Relaxed structures from a DFT study of an adatom of Se on free-standing monolayer 1T-ZrSe2

They can include metastable forms and reference structures, such as a clean host or a free molecule. Learned potentials proposed many of the starting structures, and made any amorphous part.

A slab (Se73Zr36), relaxed in rev-vdW-DF2:
109
Lattice="22.6628 0 0 -11.3314 19.6266 0 0 0 19" pbc="T T F"
Se 9.428 1.081 7.436
Se 13.234 1.081 7.435
Se 11.331 4.377 7.433
Se 0.001 17.418 7.434
Se 7.568 4.38 7.477
Se 15.093 4.38 7.473
Se 5.63 7.623 7.545
Se 17.031 7.625 7.54
Se 9.435 7.66 7.473
Se 13.224 7.661 7.47
Se -3.765 10.886 7.522
Se 0.001 10.855 7.529
Se 3.766 10.885 7.524
Se 7.544 10.917 7.515
Se 11.331 10.95 7.507
Se 15.118 10.918 7.512
Se -1.89 14.14 7.478
Se 1.891 14.14 7.479
Se -5.681 14.185 7.526
Se 5.681 14.185 7.527
Se -3.806 17.419 7.488
Se 3.807 17.418 7.488
Se 5.612 1.067 7.559
Se 17.05 1.066 7.556
Se 3.788 4.352 7.639
Se 18.873 4.354 7.63
Se -1.859 7.567 7.636
Se 1.86 7.566 7.639
Se 9.443 14.226 7.584
Se 13.219 14.226 7.583
Se -7.586 17.489 7.627
Se 7.588 17.488 7.627
Se 1.741 1.071 7.946
Se 20.923 1.069 7.942
Se 0.003 4.233 7.911
Se 11.332 17.65 7.857
Zr 9.467 3.272 9.021
Zr 13.192 3.272 9.018
Zr 11.332 6.563 9.033
Zr -1.892 16.346 9.031
Zr 1.892 16.346 9.032
Zr -3.754 19.613 9.049
Zr 0.002 19.609 8.99
Zr 3.757 19.614 9.047
Zr 5.75 3.276 9.102
Zr 16.909 3.277 9.095
Zr 7.579 6.56 9.082
Zr 15.085 6.561 9.078
Zr -1.883 9.809 9.126
Zr 1.882 9.808 9.128
Zr 5.69 9.848 9.099
Zr 9.443 9.832 9.075
Zr 13.218 9.832 9.073
Zr 16.971 9.848 9.095
Zr -7.569 13.125 9.125
Zr -3.775 13.075 9.085
Zr 0.001 13.088 9.076
Zr 3.776 13.075 9.087
Zr 7.569 13.125 9.127
Zr 11.332 13.091 9.135
Zr -5.665 16.338 9.139
Zr 5.665 16.34 9.139
Zr 3.822 6.606 9.224
Zr 18.842 6.607 9.218
Zr 9.489 16.394 9.227
Zr 13.174 16.394 9.226
Zr 2.076 3.322 9.317
Zr 20.583 3.324 9.306
Zr 0 6.528 9.325
Zr -7.514 19.593 9.257
Zr 7.518 19.595 9.257
Zr 0.002 0.203 9.879
Se 7.648 2.155 10.649
Se 11.333 2.156 10.599
Se 15.019 2.157 10.646
Se 9.472 5.44 10.625
Se 13.192 5.441 10.623
Se 11.332 8.711 10.641
Se 0 15.265 10.63
Se -1.854 18.521 10.613
Se 1.854 18.522 10.612
Se 5.753 5.458 10.707
Se 16.909 5.459 10.701
Se 7.578 8.733 10.669
Se 15.086 8.733 10.666
Se -3.796 8.766 10.738
Se 3.795 8.766 10.742
Se -5.646 11.987 10.687
Se -1.887 12.011 10.678
Se 1.886 12.011 10.679
Se 5.645 11.988 10.689
Se 9.443 11.979 10.695
Se 13.22 11.979 10.694
Se -7.495 15.218 10.747
Se 7.496 15.219 10.749
Se -3.733 15.26 10.666
Se 3.734 15.261 10.667
Se -5.557 18.508 10.736
Se 5.558 18.51 10.735
Se 4.063 2.167 10.836
Se 18.605 2.171 10.83
Se -0.001 8.795 10.774
Se 11.332 15.227 10.792
Se -1.956 5.528 10.864
Se 1.951 5.529 10.869
Se -9.264 18.397 10.963
Se 9.265 18.399 10.962
Se 1.205 2.025 11.567
Se 21.467 2.032 11.559

A slab (Se73Zr36, charge -1, net moment 1 μB), relaxed in r2SCAN+rVV10:
109
Lattice="22.7573 0 0 -11.3786 19.7084 0 0 0 19" pbc="T T F"
Se 7.578 4.346 7.348
Se 5.659 7.667 7.348
Se 9.492 7.664 7.311
Se 9.48 1.036 7.428
Se 11.39 4.35 7.362
Se 3.796 4.379 7.4
Se 13.317 7.67 7.386
Se 3.741 10.969 7.427
Se 7.568 10.966 7.357
Se 11.41 10.974 7.381
Se 9.486 14.231 7.445
Se 5.622 1.029 7.504
Se 13.337 1.04 7.5
Se 15.173 4.381 7.457
Se 1.806 7.632 7.51
Se 17.152 7.633 7.55
Se -3.768 10.939 7.549
Se -0.044 10.939 7.527
Se 15.222 10.971 7.472
Se -1.907 14.223 7.526
Se -5.679 14.252 7.544
Se 1.873 14.252 7.508
Se 5.673 14.31 7.495
Se 13.295 14.314 7.538
Se -3.817 17.48 7.522
Se 0.008 17.485 7.508
Se -7.624 17.531 7.638
Se 3.827 17.536 7.6
Se -1.903 7.617 7.65
Se 1.719 0.974 7.814
Se 17.25 0.993 7.796
Se -0.194 4.282 7.82
Se 19.146 4.286 7.837
Se 7.588 17.726 7.791
Se 11.392 17.719 7.826
Se 20.886 1.107 8.114
Zr 9.497 3.279 8.916
Zr 7.592 6.569 8.872
Zr 11.381 6.568 8.89
Zr 5.694 9.864 8.913
Zr 9.485 9.851 8.885
Zr 1.964 3.321 8.956
Zr 5.723 3.276 8.974
Zr 13.277 3.277 8.994
Zr 17.048 3.295 9.041
Zr 3.805 6.597 8.977
Zr 15.17 6.574 9.025
Zr 1.889 9.854 9.034
Zr 13.279 9.853 8.953
Zr 3.793 13.147 9.024
Zr 7.582 13.139 8.985
Zr 11.385 13.129 9.014
Zr 9.484 16.395 9.028
Zr -3.794 19.696 9.029
Zr 0.01 19.699 9.027
Zr -5.683 9.847 9.079
Zr -7.585 13.143 9.072
Zr -3.792 13.135 9.112
Zr 0 13.137 9.089
Zr -5.709 16.43 9.144
Zr -1.895 16.418 9.087
Zr 1.918 16.432 9.11
Zr 3.776 0.02 9.209
Zr 15.201 0.021 9.184
Zr 0.012 6.539 9.219
Zr 18.953 6.531 9.243
Zr -1.898 9.828 9.153
Zr 5.724 16.434 9.18
Zr 13.24 16.427 9.227
Zr 19.067 0.055 9.793
Zr 22.689 0.059 9.83
Zr 20.881 3.185 9.84
Se 7.616 2.218 10.537
Se 11.333 2.211 10.542
Se 5.743 5.5 10.492
Se 9.475 5.488 10.455
Se 13.214 5.493 10.526
Se 7.598 8.743 10.452
Se 11.35 8.741 10.473
Se 3.839 8.766 10.538
Se 5.691 11.99 10.537
Se 9.472 11.979 10.517
Se 3.9 2.271 10.631
Se 2.028 5.521 10.636
Se 15.121 8.768 10.581
Se 1.918 12.031 10.613
Se 13.259 11.995 10.574
Se 7.566 15.189 10.648
Se -1.896 18.631 10.612
Se 15.042 2.234 10.657
Se 16.955 5.524 10.685
Se -3.823 8.806 10.72
Se 0.047 8.805 10.698
Se -5.704 12.034 10.651
Se -1.888 12.06 10.676
Se 11.369 15.203 10.671
Se -7.558 15.275 10.71
Se -3.774 15.324 10.673
Se -0.008 15.321 10.654
Se 3.768 15.272 10.666
Se -5.624 18.624 10.69
Se 1.837 18.613 10.668
Se -1.883 5.619 10.943
Se -9.345 18.544 10.932
Se 5.562 18.535 10.885
Se 18.483 2.396 11.021
Se 9.422 18.084 11.015
Se 0.539 2.505 11.051
Se 21.114 1.22 11.689

A slab (Se73Zr36, charge -1, net moment 1 μB), relaxed in rev-vdW-DF2:
109
Lattice="22.6628 0 0 -11.3314 19.6266 0 0 0 19" pbc="T T F"
Se 7.545 4.327 7.334
Se 11.344 4.326 7.335
Se 5.632 7.642 7.334
Se 9.45 7.637 7.271
Se 13.265 7.643 7.333
Se 7.529 10.932 7.334
Se 11.363 10.937 7.332
Se 9.444 1.027 7.425
Se 3.779 4.363 7.409
Se 15.111 4.361 7.417
Se 3.723 10.936 7.425
Se 15.173 10.94 7.429
Se 9.443 14.178 7.415
Se 5.597 1.023 7.507
Se 13.291 1.027 7.5
Se 1.796 7.607 7.507
Se 17.101 7.61 7.51
Se -3.737 10.908 7.532
Se -0.038 10.907 7.528
Se -5.641 14.207 7.531
Se -1.888 14.175 7.531
Se 1.867 14.204 7.519
Se 5.646 14.269 7.499
Se 13.252 14.276 7.508
Se -3.793 17.412 7.528
Se 0.015 17.413 7.52
Se -1.882 7.599 7.639
Se -7.58 17.468 7.638
Se 3.812 17.466 7.619
Se 1.698 0.96 7.835
Se 17.193 0.97 7.814
Se -0.209 4.262 7.835
Se 19.093 4.273 7.82
Se 7.548 17.676 7.814
Se 11.358 17.67 7.819
Se 20.788 1.098 8.157
Zr 9.463 3.273 8.917
Zr 7.561 6.546 8.861
Zr 11.34 6.549 8.859
Zr 5.678 9.829 8.917
Zr 9.453 9.817 8.858
Zr 13.235 9.822 8.914
Zr 7.558 0 9.05
Zr 11.349 0 9.047
Zr 1.934 3.297 8.996
Zr 5.69 3.268 8.985
Zr 13.234 3.273 8.99
Zr 16.995 3.286 9.014
Zr 3.787 6.564 8.986
Zr 15.117 6.55 8.987
Zr 1.89 9.816 9.05
Zr 3.786 13.099 9.046
Zr 7.562 13.096 8.988
Zr 11.343 13.087 8.985
Zr 9.455 16.346 9.013
Zr -5.651 9.813 9.061
Zr -7.547 13.097 9.06
Zr -3.77 13.089 9.123
Zr 0.008 13.089 9.118
Zr -1.881 16.36 9.118
Zr 1.919 16.373 9.147
Zr 3.757 0.026 9.239
Zr 15.146 0.031 9.218
Zr 0.012 6.512 9.239
Zr 18.876 6.508 9.241
Zr -1.881 9.792 9.166
Zr -5.681 16.373 9.166
Zr 5.711 16.373 9.217
Zr 13.186 16.364 9.239
Zr 19.001 0.067 9.902
Zr 22.576 0.065 9.907
Zr 20.787 3.163 9.908
Se 5.732 5.49 10.516
Se 9.448 5.48 10.461
Se 13.165 5.489 10.521
Se 7.582 8.714 10.46
Se 11.31 8.711 10.46
Se 9.447 11.929 10.52
Se 7.592 2.222 10.567
Se 11.29 2.218 10.566
Se 3.831 8.735 10.567
Se 15.052 8.737 10.566
Se 5.678 11.94 10.566
Se 13.204 11.939 10.565
Se 14.978 2.247 10.683
Se 3.902 2.266 10.679
Se 2.025 5.518 10.679
Se 16.872 5.524 10.684
Se -3.818 8.78 10.734
Se 0.048 8.78 10.733
Se -5.686 11.983 10.662
Se -1.884 12.014 10.711
Se 1.915 11.983 10.654
Se 7.547 15.119 10.682
Se 11.331 15.122 10.682
Se -7.525 15.201 10.733
Se 3.753 15.205 10.717
Se -3.758 15.259 10.711
Se -0.008 15.261 10.703
Se -5.593 18.549 10.732
Se 1.824 18.546 10.717
Se -1.886 18.564 10.654
Se -1.884 5.622 10.975
Se -9.293 18.454 10.974
Se 5.524 18.454 10.95
Se 0.542 2.494 11.073
Se 18.356 2.457 11.062
Se 9.417 17.939 11.062
Se 20.851 1.133 11.729

A slab (Se73Zr36, charge -2), relaxed in rev-vdW-DF2:
109
Lattice="22.6628 0 0 -11.3314 19.6266 0 0 0 19" pbc="T T F"
Se 9.446 7.632 7.237
Se 7.541 4.312 7.318
Se 11.35 4.312 7.318
Se 5.619 7.643 7.317
Se 13.273 7.643 7.318
Se 7.523 10.941 7.317
Se 11.369 10.941 7.317
Se 9.445 1.019 7.42
Se 3.771 4.356 7.419
Se 15.12 4.356 7.419
Se 3.718 10.939 7.419
Se 15.173 10.939 7.42
Se 9.446 14.185 7.418
Se 5.592 1.018 7.506
Se 13.298 1.018 7.505
Se 1.79 7.603 7.505
Se 17.1 7.603 7.505
Se -3.738 10.904 7.52
Se -0.034 10.905 7.52
Se -5.644 14.206 7.52
Se -1.886 14.175 7.521
Se 1.872 14.206 7.52
Se 5.643 14.276 7.504
Se 13.247 14.277 7.505
Se -3.792 17.414 7.52
Se 0.02 17.414 7.52
Se -1.886 7.589 7.635
Se -7.589 17.467 7.635
Se 3.817 17.467 7.634
Se 1.694 0.962 7.843
Se 17.197 0.962 7.843
Se -0.207 4.255 7.843
Se 19.098 4.255 7.842
Se 7.545 17.68 7.842
Se 11.347 17.68 7.844
Se 20.777 1.091 8.202
Zr 7.553 6.54 8.822
Zr 11.336 6.541 8.822
Zr 9.445 9.817 8.822
Zr 9.446 3.27 8.904
Zr 5.667 9.814 8.903
Zr 13.224 9.813 8.903
Zr 1.898 3.277 9.033
Zr 5.662 3.268 8.984
Zr 13.229 3.269 8.983
Zr 16.993 3.276 9.033
Zr 3.775 6.537 8.982
Zr 15.116 6.537 8.983
Zr -5.66 9.804 9.05
Zr 1.888 9.805 9.05
Zr 3.785 13.092 9.05
Zr 7.558 13.091 8.982
Zr 11.333 13.091 8.983
Zr 9.445 16.346 9.032
Zr 7.548 0.001 9.051
Zr 11.343 0.002 9.05
Zr -7.557 13.091 9.05
Zr -3.777 13.085 9.108
Zr 0.005 13.084 9.108
Zr -1.887 16.357 9.108
Zr 3.747 0.031 9.24
Zr 15.143 0.031 9.239
Zr 0.012 6.502 9.24
Zr 18.878 6.5 9.24
Zr -1.887 9.787 9.152
Zr -5.69 16.371 9.152
Zr 1.915 16.37 9.151
Zr 5.709 16.369 9.239
Zr 13.18 16.367 9.24
Zr 18.993 0.061 9.956
Zr 22.561 0.061 9.956
Zr 20.777 3.15 9.955
Se 9.446 5.488 10.43
Se 7.588 8.705 10.43
Se 11.303 8.704 10.43
Se 5.739 5.493 10.504
Se 13.152 5.492 10.504
Se 9.445 11.912 10.504
Se 7.602 2.223 10.557
Se 11.29 2.223 10.556
Se 3.839 8.74 10.555
Se 15.052 8.74 10.556
Se 5.683 11.934 10.555
Se 13.208 11.934 10.556
Se -5.684 11.982 10.649
Se 1.912 11.982 10.649
Se -1.886 18.56 10.649
Se 3.922 2.25 10.691
Se 14.969 2.25 10.69
Se 2.024 5.54 10.689
Se 16.868 5.54 10.69
Se -3.817 8.785 10.725
Se 0.045 8.784 10.725
Se -1.886 12.012 10.697
Se 7.546 15.106 10.689
Se 11.345 15.106 10.69
Se -7.519 15.198 10.725
Se 3.748 15.198 10.724
Se -3.758 15.256 10.697
Se -0.013 15.256 10.697
Se -5.589 18.541 10.725
Se 1.817 18.541 10.725
Se -1.886 5.634 10.98
Se -9.282 18.445 10.981
Se 5.511 18.445 10.98
Se 0.541 2.492 11.091
Se 18.35 2.492 11.091
Se 9.445 17.914 11.09
Se 20.778 1.09 11.763
